Relaxed crystal structures

AgVI3 (R-3), relaxed in r2SCAN+rVV10:
{"group": "R-3", "cell": {"a": 7.374, "c": 20.144}, "sites": [["Ag", "6c", 0, 0, 0.0728], ["V", "6c", 0, 0, 0.3342], ["I", "18f", -0.0029, 0.3696, 0.0817]]}

ZnCrO3 (P-1), relaxed in r2SCAN+rVV10:
{"group": "P-1", "cell": {"a": 4.882, "b": 5.005, "c": 5.295, "alpha": 115.16, "beta": 92.13, "gamma": 118.3}, "sites": [["Zn", "2i", 0.1142, 0.2473, 0.402], ["Cr", "2i", 0.344, 0.7021, 0.037], ["O", "2i", 0.0596, 0.5202, 0.2467], ["O", "2i", 0.2893, 0.2348, 0.765], ["O", "2i", 0.4168, 0.1338, 0.2114]]}

TiVO3 (R-3), relaxed in r2SCAN+rVV10:
{"group": "R-3", "cell": {"a": 5.042, "c": 13.906}, "sites": [["Ti", "6c", 0, 0, 0.1481], ["V", "6c", 0, 0, 0.3453], ["O", "18f", -0.0296, 0.3212, 0.0862]]}

GaVO3 (R-3), relaxed in r2SCAN+rVV10:
{"group": "R-3", "cell": {"a": 4.991, "c": 13.649}, "sites": [["Ga", "6c", 0, 0, 0.1443], ["V", "6c", 0, 0, 0.3493], ["O", "18f", -0.0286, 0.3307, 0.0847]]}

CoVO3 (R-3), relaxed in r2SCAN+rVV10:
{"group": "R-3", "cell": {"a": 4.961, "c": 13.737}, "sites": [["Co", "6c", 0, 0, 0.1457], ["V", "6c", 0, 0, 0.3511], ["O", "18f", -0.0153, 0.351, 0.0796]]}

MnRhO3 (R-3), relaxed in r2SCAN+rVV10:
{"group": "R-3", "cell": {"a": 5.133, "c": 13.558}, "sites": [["Mn", "6c", 0, 0, 0.1435], ["Rh", "6c", 0, 0, 0.3448], ["O", "18f", -0.0282, 0.3348, 0.0842]]}

MnRuO3 (P-1), relaxed in r2SCAN+rVV10:
{"group": "P-1", "cell": {"a": 4.879, "b": 4.967, "c": 5.355, "alpha": 62.9, "beta": 68.25, "gamma": 66.45}, "sites": [["Mn", "2i", 0.1411, 0.1552, 0.0633], ["Ru", "2i", 0.3559, 0.3537, 0.4732], ["O", "2i", 0.049, 0.7581, 0.2556], ["O", "2i", 0.2502, 0.5441, 0.7742], ["O", "2i", 0.4145, 0.0708, 0.2752]]}

CdMnO3 (R-3), relaxed in r2SCAN+rVV10:
{"group": "R-3", "cell": {"a": 5.094, "c": 14.811}, "sites": [["Cd", "6c", 0, 0, 0.1339], ["Mn", "6c", 0, 0, 0.3388], ["O", "18f", -0.0105, 0.3816, 0.0714]]}

CuMnO3 (P-1), relaxed in r2SCAN+rVV10:
{"group": "P-1", "cell": {"a": 4.78, "b": 4.901, "c": 5.156, "alpha": 65.53, "beta": 88.45, "gamma": 62.27}, "sites": [["Cu", "2i", 0.1406, 0.2247, 0.4364], ["Mn", "2i", 0.3425, 0.8125, 0.0261], ["O", "2i", 0.0489, 0.0013, 0.2414], ["O", "2i", 0.2949, 0.2564, 0.7751], ["O", "2i", 0.4185, 0.3633, 0.2213]]}
